Relaxed structures from a DFT study of NH3 adsorbed on Rh(111) precovered with 1.9 (EtCp) per nm²

They can include metastable forms and reference structures, such as a clean host or a free molecule. Learned potentials proposed many of the starting structures, and made any amorphous part.

A slab (C21H30NRh100), relaxed in rev-vdW-DF2 with the first 50 atoms held:
152
Lattice="13.4753 0 0 -6.7377 11.67 0 0 0 25" pbc="T T F"
Rh 0 1.556 6
Rh 2.695 1.556 6
Rh 5.39 1.556 6
Rh 8.085 1.556 6
Rh 10.78 1.556 6
Rh -1.347 3.89 6
Rh 1.348 3.89 6
Rh 4.043 3.89 6
Rh 6.738 3.89 6
Rh 9.433 3.89 6
Rh -2.695 6.224 6
Rh 0 6.224 6
Rh 2.695 6.224 6
Rh 5.39 6.224 6
Rh 8.085 6.224 6
Rh -4.043 8.558 6
Rh -1.347 8.558 6
Rh 1.348 8.558 6
Rh 4.043 8.558 6
Rh 6.738 8.558 6
Rh -5.39 10.892 6
Rh -2.695 10.892 6
Rh 0 10.892 6
Rh 2.695 10.892 6
Rh 5.39 10.892 6
Rh 1.348 0.778 8.2
Rh 4.043 0.778 8.2
Rh 6.738 0.778 8.2
Rh 9.433 0.778 8.2
Rh 12.128 0.778 8.2
Rh 0 3.112 8.2
Rh 2.695 3.112 8.2
Rh 5.39 3.112 8.2
Rh 8.085 3.112 8.2
Rh 10.78 3.112 8.2
Rh -1.347 5.446 8.2
Rh 1.348 5.446 8.2
Rh 4.043 5.446 8.2
Rh 6.738 5.446 8.2
Rh 9.433 5.446 8.2
Rh -2.695 7.78 8.2
Rh 0 7.78 8.2
Rh 2.695 7.78 8.2
Rh 5.39 7.78 8.2
Rh 8.085 7.78 8.2
Rh -4.043 10.114 8.2
Rh -1.347 10.114 8.2
Rh 1.348 10.114 8.2
Rh 4.043 10.114 8.2
Rh 6.738 10.114 8.2
Rh 8.089 0.007 10.344
Rh -1.339 2.333 10.363
Rh 1.34 2.332 10.364
Rh 4.034 2.331 10.351
Rh 9.437 2.344 10.366
Rh 6.737 2.357 10.377
Rh -0.002 4.686 10.385
Rh 2.696 4.675 10.367
Rh 5.402 4.664 10.367
Rh 8.082 4.671 10.375
Rh 10.773 4.664 10.364
Rh -1.34 6.987 10.37
Rh 1.347 6.999 10.374
Rh 4.045 6.997 10.371
Rh 6.748 7.005 10.375
Rh 9.425 7.002 10.373
Rh -2.691 9.334 10.37
Rh 0.015 9.323 10.364
Rh 2.688 9.329 10.361
Rh 5.385 9.344 10.379
Rh -5.393 9.35 10.367
Rh -4.043 11.655 10.397
Rh -1.35 11.665 10.369
Rh 4.061 11.661 10.376
Rh 6.738 11.667 10.376
Rh 8.073 1.532 12.505
Rh 2.717 1.579 12.511
Rh 5.378 1.559 12.516
Rh 10.756 1.571 12.506
Rh -1.364 3.887 12.52
Rh 1.346 3.864 12.511
Rh 4.038 3.876 12.517
Rh -2.682 6.231 12.507
Rh 5.367 6.227 12.506
Rh 6.731 8.55 12.503
Rh -4.038 8.558 12.505
Rh -1.36 8.556 12.493
Rh 4.05 8.567 12.507
Rh 0.015 10.906 12.501
Rh 2.677 10.899 12.51
Rh -0.017 1.57 12.604
Rh 9.429 3.878 12.61
Rh 2.696 6.195 12.598
Rh -2.673 10.883 12.622
Rh 8.092 6.245 12.683
Rh 1.356 8.573 12.677
Rh -5.392 10.893 12.689
Rh 6.726 3.874 12.759
Rh -0.01 6.211 12.772
Rh 5.354 10.899 12.757
C -0.037 0.984 14.63
C 8.932 4.209 14.639
C 2.209 6.461 14.632
C 1.164 0.126 14.668
C 8.797 5.682 14.67
C 7.4 6.024 14.716
C 2.149 7.933 14.655
C 0.773 8.35 14.722
C -5.984 10.416 14.72
C 12.266 0.078 14.775
C 7.553 3.66 14.78
C 6.629 4.766 14.76
C 0.806 5.978 14.786
C -0.06 7.132 14.768
C 6.014 10.391 14.766
N -2.501 10.744 14.767
H 7.793 1.526 14.946
H -1.437 4.159 14.891
H 2.775 10.854 14.897
H 2.112 0.522 15.035
H 10.614 1.441 14.968
H 5.29 1.968 15.001
H 9.601 6.332 15.021
H 2.99 8.542 14.987
H -1.663 10.189 14.968
H 1.062 3.869 15.079
H 6.998 6.962 15.105
H 0.451 9.304 15.148
H -5.395 9.588 15.124
H 4.353 0.001 15.187
H -0.032 1.919 15.2
H 9.736 3.739 15.22
H 5.616 4.726 15.165
H 3.004 5.948 15.189
H -1.07 7.141 15.182
H 5.471 9.538 15.177
H -3.311 10.273 15.18
C 11.054 0.585 15.524
C 7.358 2.365 15.533
C 0.552 4.718 15.58
C -0.909 4.379 15.842
C 3.232 11.235 15.834
C 5.921 2.033 15.912
H -1.44 5.21 16.332
H 9.166 0.019 16.433
H 3.63 10.376 16.397
H 11.431 1.015 16.475
H 5.881 1.074 16.452
H 7.973 2.433 16.454
H -1 3.496 16.492
H 1.075 4.849 16.55
H 5.481 2.804 16.564

A slab (C21H30NRh100), relaxed in rev-vdW-DF2 with the first 50 atoms held:
152
Lattice="13.4753 0 0 -6.7377 11.67 0 0 0 25" pbc="T T F"
Rh 0 1.556 6
Rh 2.695 1.556 6
Rh 5.39 1.556 6
Rh 8.085 1.556 6
Rh 10.78 1.556 6
Rh -1.347 3.89 6
Rh 1.348 3.89 6
Rh 4.043 3.89 6
Rh 6.738 3.89 6
Rh 9.433 3.89 6
Rh -2.695 6.224 6
Rh 0 6.224 6
Rh 2.695 6.224 6
Rh 5.39 6.224 6
Rh 8.085 6.224 6
Rh -4.043 8.558 6
Rh -1.347 8.558 6
Rh 1.348 8.558 6
Rh 4.043 8.558 6
Rh 6.738 8.558 6
Rh -5.39 10.892 6
Rh -2.695 10.892 6
Rh 0 10.892 6
Rh 2.695 10.892 6
Rh 5.39 10.892 6
Rh 1.348 0.778 8.2
Rh 4.043 0.778 8.2
Rh 6.738 0.778 8.2
Rh 9.433 0.778 8.2
Rh 12.128 0.778 8.2
Rh 0 3.112 8.2
Rh 2.695 3.112 8.2
Rh 5.39 3.112 8.2
Rh 8.085 3.112 8.2
Rh 10.78 3.112 8.2
Rh -1.347 5.446 8.2
Rh 1.348 5.446 8.2
Rh 4.043 5.446 8.2
Rh 6.738 5.446 8.2
Rh 9.433 5.446 8.2
Rh -2.695 7.78 8.2
Rh 0 7.78 8.2
Rh 2.695 7.78 8.2
Rh 5.39 7.78 8.2
Rh 8.085 7.78 8.2
Rh -4.043 10.114 8.2
Rh -1.347 10.114 8.2
Rh 1.348 10.114 8.2
Rh 4.043 10.114 8.2
Rh 6.738 10.114 8.2
Rh 9.437 2.336 10.347
Rh -0.001 9.334 10.341
Rh 0.012 0.003 10.361
Rh 2.695 0 10.374
Rh -1.339 2.344 10.382
Rh 1.359 2.336 10.394
Rh 4.025 2.332 10.374
Rh 6.727 2.336 10.354
Rh -2.68 4.661 10.367
Rh 0 4.667 10.377
Rh 2.684 4.664 10.362
Rh 5.381 4.687 10.387
Rh 8.086 4.68 10.365
Rh -1.336 6.991 10.371
Rh 1.338 6.994 10.379
Rh 4.048 6.991 10.376
Rh 6.735 7.002 10.377
Rh 9.43 7.004 10.371
Rh -2.703 9.342 10.376
Rh 2.705 9.335 10.38
Rh 5.408 9.326 10.369
Rh 8.078 9.341 10.382
Rh -1.368 11.662 10.37
Rh 1.354 11.663 10.364
Rh 4.047 11.663 10.377
Rh -0.032 1.54 12.501
Rh 5.417 1.574 12.502
Rh 8.081 1.566 12.514
Rh 10.761 1.559 12.522
Rh 4.028 3.897 12.521
Rh 6.736 3.858 12.511
Rh 9.421 3.869 12.515
Rh -2.719 6.226 12.5
Rh 2.704 6.235 12.511
Rh -4.013 8.542 12.496
Rh -1.325 8.571 12.507
Rh 1.34 8.569 12.518
Rh 4.024 8.565 12.505
Rh 0.009 10.887 12.499
Rh 5.392 10.901 12.511
Rh 1.349 3.904 12.599
Rh 8.085 6.193 12.604
Rh -5.397 10.896 12.594
Rh 2.692 10.897 12.627
Rh 2.705 1.563 12.702
Rh -1.369 3.886 12.707
Rh -0.003 6.253 12.729
Rh 6.741 8.56 12.677
Rh -2.666 10.88 12.718
Rh 5.376 6.201 12.768
C 0.848 4.176 14.638
C 7.576 6.461 14.638
C -4.89 11.13 14.63
C 2.029 0.924 14.69
C 3.433 1.224 14.726
C -0.524 3.617 14.694
C -1.468 4.701 14.732
C 0.683 5.644 14.712
C 7.492 7.932 14.66
C 6.111 8.33 14.716
C -3.525 10.557 14.696
C -0.718 5.981 14.773
C 6.181 5.96 14.791
C 5.299 7.1 14.764
N 2.665 10.929 14.775
C -2.551 11.617 14.763
H 6.29 3.814 15.014
H 8.319 8.544 15.014
H 1.249 1.579 15.077
H 3.858 2.14 15.133
H -0.741 2.616 15.073
H 3.826 4.416 15.106
H -2.481 4.617 15.133
H 1.475 6.295 15.092
H 5.753 9.28 15.12
H -3.321 9.555 15.082
H 2.504 9.981 15.13
H 3.563 11.284 15.117
H 1.913 11.548 15.094
H 6.157 0.668 15.204
H 1.654 3.706 15.213
H 8.376 5.962 15.201
H 4.285 7.098 15.168
H -2.3 7.376 15.155
H -0.676 8.072 15.246
H -0.739 10.573 15.24
H -5.708 10.675 15.2
C -1.27 7.179 15.507
C -1.248 11.514 15.518
C 5.926 4.697 15.581
C 4.476 4.492 15.998
H 6.565 4.753 16.485
H 4.364 3.575 16.596
H 4.11 5.331 16.611
C -1.267 6.968 17.029
C -1.472 11.563 17.038
H 4.771 0.831 17.335
H -1.876 6.095 17.31
H -0.245 6.797 17.401
H -2.109 10.729 17.368
H -1.678 7.848 17.546
H -0.516 11.499 17.58

A slab (C21H30NRh100), relaxed in rev-vdW-DF2 with the first 50 atoms held:
152
Lattice="13.4753 0 0 -6.7377 11.67 0 0 0 25" pbc="T T F"
Rh 0 1.556 6
Rh 2.695 1.556 6
Rh 5.39 1.556 6
Rh 8.085 1.556 6
Rh 10.78 1.556 6
Rh -1.347 3.89 6
Rh 1.348 3.89 6
Rh 4.043 3.89 6
Rh 6.738 3.89 6
Rh 9.433 3.89 6
Rh -2.695 6.224 6
Rh 0 6.224 6
Rh 2.695 6.224 6
Rh 5.39 6.224 6
Rh 8.085 6.224 6
Rh -4.043 8.558 6
Rh -1.347 8.558 6
Rh 1.348 8.558 6
Rh 4.043 8.558 6
Rh 6.738 8.558 6
Rh -5.39 10.892 6
Rh -2.695 10.892 6
Rh 0 10.892 6
Rh 2.695 10.892 6
Rh 5.39 10.892 6
Rh 1.348 0.778 8.2
Rh 4.043 0.778 8.2
Rh 6.738 0.778 8.2
Rh 9.433 0.778 8.2
Rh 12.128 0.778 8.2
Rh 0 3.112 8.2
Rh 2.695 3.112 8.2
Rh 5.39 3.112 8.2
Rh 8.085 3.112 8.2
Rh 10.78 3.112 8.2
Rh -1.347 5.446 8.2
Rh 1.348 5.446 8.2
Rh 4.043 5.446 8.2
Rh 6.738 5.446 8.2
Rh 9.433 5.446 8.2
Rh -2.695 7.78 8.2
Rh 0 7.78 8.2
Rh 2.695 7.78 8.2
Rh 5.39 7.78 8.2
Rh 8.085 7.78 8.2
Rh -4.043 10.114 8.2
Rh -1.347 10.114 8.2
Rh 1.348 10.114 8.2
Rh 4.043 10.114 8.2
Rh 6.738 10.114 8.2
Rh 8.09 0.009 10.346
Rh -1.338 2.334 10.362
Rh 1.342 2.333 10.364
Rh 4.034 2.332 10.351
Rh 6.736 2.348 10.369
Rh 9.439 2.342 10.363
Rh -0.001 4.688 10.384
Rh 2.696 4.677 10.366
Rh 5.409 4.661 10.371
Rh 8.082 4.671 10.371
Rh 10.774 4.665 10.363
Rh -1.341 6.989 10.37
Rh 1.346 7.001 10.374
Rh 4.044 6.999 10.37
Rh 6.749 7.004 10.378
Rh 9.42 7 10.383
Rh -5.393 9.35 10.37
Rh -2.693 9.333 10.376
Rh 0.012 9.324 10.364
Rh 2.688 9.33 10.362
Rh 5.386 9.345 10.381
Rh -6.736 11.667 10.376
Rh -4.044 11.655 10.398
Rh -1.352 11.663 10.367
Rh 4.062 11.661 10.374
Rh 8.074 1.528 12.506
Rh 2.717 1.581 12.51
Rh 5.38 1.557 12.514
Rh 10.759 1.571 12.502
Rh -1.358 3.89 12.517
Rh 1.347 3.868 12.512
Rh 4.036 3.884 12.51
Rh -2.683 6.232 12.508
Rh 5.369 6.237 12.503
Rh 6.734 8.546 12.509
Rh -4.042 8.554 12.515
Rh -1.362 8.558 12.496
Rh 4.049 8.57 12.507
Rh 0.014 10.91 12.501
Rh 2.678 10.903 12.509
Rh -0.013 1.573 12.6
Rh 9.444 3.89 12.586
Rh 2.699 6.203 12.607
Rh -2.675 10.884 12.626
Rh 6.727 3.863 12.724
Rh 8.075 6.23 12.722
Rh 1.355 8.579 12.675
Rh -5.392 10.892 12.694
Rh -0.008 6.214 12.769
Rh 5.357 10.901 12.755
C -0.029 0.996 14.628
C 9.021 4.183 14.627
C 2.2 6.507 14.636
C 1.163 0.126 14.671
C 7.706 3.522 14.696
C 8.746 5.637 14.701
C 7.321 5.836 14.747
C 2.117 7.979 14.655
C 0.735 8.374 14.714
C -5.998 10.421 14.727
C 12.265 0.103 14.772
C 6.657 4.505 14.797
C 0.804 6.003 14.785
C -0.081 7.143 14.761
C 5.999 10.411 14.772
N -2.476 10.804 14.777
H 10.635 1.495 14.922
H -1.397 4.14 14.895
H 4.518 4.676 14.928
H 2.767 10.913 14.867
H 2.113 0.515 15.04
H 7.601 2.489 15.034
H 2.945 8.601 14.997
H -1.639 10.251 14.985
H 5.071 2.216 15.08
H 1.099 3.901 15.088
H 9.479 6.348 15.089
H 0.396 9.325 15.131
H -5.416 9.588 15.129
H 4.392 0.076 15.16
H -0.016 1.933 15.194
H 9.866 3.76 15.18
H 2.989 6.021 15.222
H 6.838 6.723 15.163
H -1.092 7.138 15.172
H 5.446 9.565 15.185
H -3.284 10.357 15.221
C 11.051 0.637 15.497
C 5.358 4.309 15.55
C 0.574 4.744 15.586
C -0.88 4.379 15.848
C 3.201 11.318 15.804
C 5.07 2.871 15.973
H -1.429 5.206 16.325
H 9.123 0.14 16.355
H 11.421 1.075 16.447
H 4.077 2.8 16.443
H 5.384 4.96 16.447
H 3.562 10.472 16.411
H -0.958 3.502 16.507
H 1.095 4.888 16.555
H 5.82 2.496 16.687

A slab (C21H30NRh100), relaxed in rev-vdW-DF2 with the first 50 atoms held:
152
Lattice="13.4753 0 0 -6.7377 11.67 0 0 0 25" pbc="T T F"
Rh 0 1.556 6
Rh 2.695 1.556 6
Rh 5.39 1.556 6
Rh 8.085 1.556 6
Rh 10.78 1.556 6
Rh -1.347 3.89 6
Rh 1.348 3.89 6
Rh 4.043 3.89 6
Rh 6.738 3.89 6
Rh 9.433 3.89 6
Rh -2.695 6.224 6
Rh 0 6.224 6
Rh 2.695 6.224 6
Rh 5.39 6.224 6
Rh 8.085 6.224 6
Rh -4.043 8.558 6
Rh -1.347 8.558 6
Rh 1.348 8.558 6
Rh 4.043 8.558 6
Rh 6.738 8.558 6
Rh -5.39 10.892 6
Rh -2.695 10.892 6
Rh 0 10.892 6
Rh 2.695 10.892 6
Rh 5.39 10.892 6
Rh 1.348 0.778 8.2
Rh 4.043 0.778 8.2
Rh 6.738 0.778 8.2
Rh 9.433 0.778 8.2
Rh 12.128 0.778 8.2
Rh 0 3.112 8.2
Rh 2.695 3.112 8.2
Rh 5.39 3.112 8.2
Rh 8.085 3.112 8.2
Rh 10.78 3.112 8.2
Rh -1.347 5.446 8.2
Rh 1.348 5.446 8.2
Rh 4.043 5.446 8.2
Rh 6.738 5.446 8.2
Rh 9.433 5.446 8.2
Rh -2.695 7.78 8.2
Rh 0 7.78 8.2
Rh 2.695 7.78 8.2
Rh 5.39 7.78 8.2
Rh 8.085 7.78 8.2
Rh -4.043 10.114 8.2
Rh -1.347 10.114 8.2
Rh 1.348 10.114 8.2
Rh 4.043 10.114 8.2
Rh 6.738 10.114 8.2
Rh 0.005 4.659 10.349
Rh 2.69 0.012 10.372
Rh 5.39 0.006 10.367
Rh 1.354 2.317 10.378
Rh 4.043 2.332 10.376
Rh 6.734 2.327 10.376
Rh 9.445 2.335 10.373
Rh 12.118 2.327 10.373
Rh -2.698 4.686 10.372
Rh 2.708 4.659 10.364
Rh 5.381 4.66 10.369
Rh 8.081 4.671 10.369
Rh -4.042 7.004 10.376
Rh -1.361 6.997 10.367
Rh 1.347 7.007 10.372
Rh 4.045 7.009 10.351
Rh 6.746 6.999 10.361
Rh -5.376 9.334 10.369
Rh -2.704 9.339 10.371
Rh 0 9.329 10.372
Rh 2.688 9.344 10.391
Rh 5.395 9.352 10.377
Rh 1.357 11.667 10.36
Rh 4.043 11.668 10.377
Rh 6.727 11.663 10.372
Rh 0.01 1.564 12.506
Rh 8.068 1.566 12.508
Rh -1.333 3.909 12.511
Rh 1.323 3.907 12.504
Rh 6.752 3.911 12.513
Rh 9.428 3.88 12.502
Rh -0.001 6.2 12.508
Rh 2.7 6.228 12.508
Rh 5.389 6.232 12.518
Rh 4.047 8.522 12.503
Rh -1.337 8.57 12.497
Rh 6.726 8.564 12.502
Rh -5.392 10.894 12.512
Rh -2.699 10.887 12.505
Rh 0.001 10.899 12.511
Rh 5.411 1.55 12.636
Rh 8.071 6.222 12.623
Rh 1.336 8.545 12.627
Rh 2.689 10.894 12.618
Rh 2.692 1.545 12.711
Rh 10.781 1.577 12.693
Rh 4.047 3.909 12.686
Rh -2.692 6.213 12.738
Rh -4.046 8.581 12.694
Rh 5.394 10.872 12.733
C 8.581 6.568 14.648
C 3.223 11.214 14.645
C 12.278 0.047 14.736
C 10.132 1.014 14.689
C 3.569 1.28 14.708
C 11.537 1.323 14.714
C 4.941 1.862 14.685
C 2.589 2.334 14.727
C 4.72 3.338 14.669
C 3.311 3.622 14.71
C -2.574 7.05 14.748
C 8.765 8.036 14.689
C -3.303 8.333 14.719
C 4.592 10.631 14.75
C 9.941 5.976 14.757
N 1.241 8.4 14.773
H -0.301 11.101 14.845
H 9.544 3.878 14.969
H 0.938 7.447 14.998
H 4.254 8.509 15.002
H 3.375 0.277 15.094
H 9.349 1.672 15.071
H 1.581 2.238 15.133
H 11.964 2.248 15.104
H 5.486 4.017 15.053
H 2.874 4.542 15.102
H 7.995 8.713 15.062
H -2.873 9.258 15.108
H 6.552 11.639 15.143
H 7.754 6.115 15.211
H -1.573 6.955 15.174
H 2.159 8.562 15.197
H 0.566 9.071 15.152
H 2.41 10.785 15.245
H -2.259 4.353 15.309
H 5.89 9.03 15.332
H 6.955 1.84 15.409
C 10.167 4.66 15.452
C 4.84 9.33 15.472
C 5.988 1.382 15.684
C -0.581 11.544 15.826
H -1.51 11.054 16.159
H 0.206 11.31 16.56
H 5.717 1.801 16.676
C 9.83 4.725 16.949
C 4.518 9.428 16.971
H 8.771 4.976 17.109
H 3.464 9.696 17.146
H 10.026 3.756 17.431
H -3.037 5.49 17.456
H 4.714 8.47 17.475
H 5.137 10.202 17.451
